Relaxed point defects in MgHgCd2Se4 (I-42m)

Each is one defect in a periodic cell, named by the atoms that it adds and removes. Nearby atoms may have rearranged, and its site needn't be the most stable one. Unless it was free, the lattice is the bulk crystal's, which may come from another functional.

One Cd vacancy (Cd31Hg16Mg16Se64, charge -2), relaxed in r2SCAN+rVV10:
127
Lattice="12.1154 12.1154 0 -12.1154 12.1154 0 0 12.1154 12.1667" pbc="T T T"
Mg 6.036 6.047 0.01
Hg -9.09 9.105 0.002
Hg -3.034 9.063 0.006
Hg 3.007 9.056 0.032
Mg 6.081 12.149 0.012
Hg -3.001 21.234 0.032
Hg -2.908 3.221 0.136
Mg -0.056 5.989 0.074
Mg -12.062 12.206 0.071
Hg -9.229 14.97 0.155
Se -4.582 7.51 1.522
Se 1.474 7.494 1.519
Se -1.455 10.643 1.496
Se -7.54 10.67 1.514
Se 4.6 10.661 1.485
Se -4.599 13.575 1.504
Se 1.469 13.584 1.498
Se 7.554 13.611 1.469
Se -7.55 16.691 1.465
Se -1.469 16.711 1.491
Se 4.598 16.721 1.501
Se -4.596 19.641 1.49
Se 1.452 19.652 1.504
Se -1.471 22.808 1.513
Se -1.272 4.463 1.676
Se -10.861 13.721 1.698
Cd -2.907 6 2.969
Cd 6.057 9.089 3.046
Cd -3.028 12.101 3.04
Cd 3.046 12.116 3.048
Cd -9.214 12.172 2.964
Cd -6.108 15.146 3.029
Cd -0.004 15.144 3.042
Cd 6.102 15.141 3.033
Cd -3.041 18.175 3.044
Cd 3.03 18.189 3.042
Cd 6.051 21.202 3.039
Cd -0.01 9.039 3.055
Cd -9.148 18.048 3.118
Cd 0.001 21.253 3.054
Cd -2.961 24.364 3.118
Se -10.688 16.406 4.392
Se -1.415 26.002 4.399
Se -1.544 7.595 4.622
Se -4.494 10.549 4.592
Se 1.567 10.551 4.578
Se -7.656 13.668 4.568
Se -1.565 13.678 4.593
Se 4.502 13.697 4.59
Se -4.506 16.601 4.579
Se 1.559 16.618 4.587
Se 7.654 16.623 4.568
Se -7.641 19.728 4.565
Se -1.574 19.749 4.585
Se 4.489 19.745 4.603
Se -4.475 22.692 4.558
Se 1.539 22.7 4.619
Hg -11.944 18.023 5.94
Hg -0.189 24.358 5.949
Mg -9.168 15.196 6.003
Mg -2.946 27.214 6.006
Mg -3.009 9.075 6.073
Hg -6.088 12.136 6.059
Hg 0.011 12.102 6.099
Mg -3.033 15.155 6.088
Mg 3.031 15.155 6.092
Hg 6.087 18.145 6.062
Hg -6.085 18.169 6.077
Hg -0.013 18.185 6.096
Mg -9.084 21.193 6.082
Mg -3.038 21.226 6.084
Mg 3.007 21.231 6.075
Hg -6.035 24.229 6.082
Se 1.546 25.784 7.537
Se -1.546 28.738 7.547
Se -1.569 10.557 7.592
Se -4.491 13.676 7.576
Se 1.563 13.692 7.59
Se -7.644 16.594 7.56
Se -1.563 16.609 7.595
Se 4.494 16.621 7.588
Se -10.567 19.73 7.557
Se -4.5 19.738 7.57
Se 1.569 19.74 7.586
Se 7.624 19.742 7.578
Se -7.622 22.675 7.578
Se -1.553 22.674 7.575
Se 4.495 22.668 7.585
Se -4.474 25.817 7.56
Cd -6.059 15.153 9.117
Cd -9.096 18.175 9.1
Cd -3.039 18.176 9.138
Cd -12.101 21.195 9.124
Cd -6.06 21.203 9.123
Cd -0.007 21.203 9.131
Cd 6.063 21.204 9.129
Cd -9.082 24.235 9.144
Cd -3.036 24.226 9.108
Cd 3.003 24.253 9.094
Cd -6.059 27.247 9.127
Cd 0.004 27.256 9.074
Cd -3.009 30.265 9.097
Cd -3.006 12.142 9.16
Cd 0.001 15.146 9.182
Cd 3.002 18.15 9.159
Se -1.482 13.609 10.711
Se -4.598 16.705 10.678
Se 1.474 16.696 10.717
Se -7.534 19.642 10.664
Se -1.456 19.625 10.683
Se 4.591 19.642 10.668
Se -10.669 22.789 10.687
Se -4.596 22.768 10.675
Se 1.472 22.77 10.674
Se 7.521 22.773 10.677
Se -7.538 25.718 10.685
Se -1.463 25.699 10.656
Se 4.589 25.695 10.661
Se -4.594 28.832 10.669
Se 1.458 28.825 10.663
Se -1.474 31.758 10.667
Mg -6.05 18.19 12.164
Mg -6.078 24.235 12.162
Mg -0.002 24.233 12.16
Hg -3.041 27.245 12.158
Hg 3.04 27.268 12.16
Mg 0 30.299 12.16

One Hg vacancy (Cd32Hg15Mg16Se64, charge -2), relaxed in r2SCAN+rVV10:
127
Lattice="12.1154 12.1154 0 -12.1154 12.1154 0 0 12.1154 12.1667" pbc="T T T"
Hg -9.12 15.104 0.044
Hg 9.084 15.144 0.032
Hg -2.991 21.233 0.049
Hg 3.033 21.194 0.032
Mg -0.002 24.238 0.037
Se -1.439 4.579 1.508
Se -4.593 7.523 1.497
Se 1.474 7.523 1.494
Se 4.594 10.644 1.487
Se -7.539 10.678 1.509
Se -1.463 10.653 1.477
Se -10.66 13.573 1.547
Se -4.592 13.588 1.493
Se 1.463 13.577 1.485
Se 7.532 13.557 1.509
Se -7.52 16.71 1.488
Se -1.471 16.708 1.487
Se 4.588 16.703 1.485
Se -4.591 19.638 1.495
Se 1.441 19.648 1.51
Se -1.452 22.778 1.542
Cd -0.009 9.077 3.028
Cd -3.034 12.106 3.029
Cd 3.039 12.118 3.031
Cd 0.003 15.148 3.029
Cd 6.065 15.135 3.031
Cd 3.026 18.181 3.032
Cd 9.092 18.153 3.033
Cd 6.037 21.203 3.031
Cd -6.081 15.127 3.053
Cd -9.096 18.151 3.054
Cd -3.011 18.191 3.055
Cd -6.038 21.214 3.053
Cd 0.111 21.294 3.149
Cd -2.934 24.338 3.147
Cd 2.924 24.118 3.154
Cd -0.11 27.156 3.154
Se -1.564 7.616 4.588
Se -4.504 10.556 4.581
Se 1.563 10.55 4.577
Se -7.652 13.681 4.581
Se -1.567 13.681 4.583
Se 4.499 13.675 4.592
Se -10.553 16.586 4.576
Se -4.494 16.609 4.577
Se 1.559 16.615 4.584
Se 7.624 16.6 4.584
Se -7.622 19.74 4.585
Se 4.479 19.747 4.592
Se -1.565 19.764 4.583
Se -4.468 22.667 4.577
Se 1.401 22.819 4.774
Se -1.426 25.646 4.77
Mg 2.952 21.281 6.005
Mg -2.961 27.193 6.007
Mg -3.034 9.088 6.073
Hg -0.001 12.11 6.083
Mg -3.033 15.153 6.085
Mg 3.033 15.153 6.077
Hg -6.054 18.17 6.099
Hg 0.001 18.225 6.084
Hg 6.055 18.169 6.069
Mg -9.082 21.203 6.085
Hg -5.999 24.225 6.087
Hg 5.999 24.226 6.08
Mg 2.956 27.193 6.15
Hg -0.001 30.229 6.083
Mg -2.947 21.287 6.151
Se -1.397 22.822 7.388
Se 1.42 25.644 7.384
Se -1.566 10.549 7.585
Se -4.5 13.676 7.57
Se 1.567 13.682 7.58
Se -7.63 16.6 7.574
Se -1.558 16.615 7.578
Se 4.495 16.608 7.587
Se -10.555 19.733 7.573
Se 7.623 19.74 7.577
Se -4.476 19.753 7.566
Se 1.569 19.764 7.58
Se -7.614 22.671 7.58
Se 4.47 22.662 7.583
Se -4.463 25.796 7.582
Se -1.567 28.7 7.583
Cd -0.108 21.295 9.012
Cd -2.925 24.114 9.009
Cd 2.924 24.329 9.004
Cd 0.105 27.15 9.003
Cd -0.003 15.148 9.135
Cd -3.028 18.184 9.127
Cd 3.012 18.19 9.11
Cd -6.039 21.202 9.129
Cd 6.04 21.212 9.111
Cd -9.083 24.221 9.134
Cd 9.075 24.233 9.131
Cd -6.033 27.241 9.111
Cd 6.042 27.249 9.127
Cd -3.02 30.266 9.11
Cd 3.02 30.268 9.127
Cd 0.007 33.308 9.135
Se -1.443 19.65 10.649
Se 1.454 22.774 10.623
Se -1.458 25.688 10.615
Se 4.574 25.668 10.644
Se 1.435 28.806 10.648
Se -1.467 13.579 10.675
Se -4.594 16.705 10.668
Se 1.472 16.708 10.677
Se -7.527 19.639 10.662
Se 4.591 19.638 10.67
Se -10.655 22.769 10.685
Se -4.579 22.792 10.653
Se 7.523 22.757 10.676
Se -7.525 25.704 10.67
Se -4.594 28.824 10.676
Se -1.476 31.755 10.669
Hg -3.034 21.193 12.134
Hg 2.993 21.231 12.121
Mg -0.001 24.235 12.122
Hg -2.995 27.219 12.123
Hg 3.026 27.253 12.126
Mg -6.06 18.175 12.161
Mg -0.004 18.176 12.165
Mg 6.059 18.179 12.165
Mg -6.058 24.23 12.164
Mg 6.054 24.238 12.16
Mg 0.003 30.289 12.159
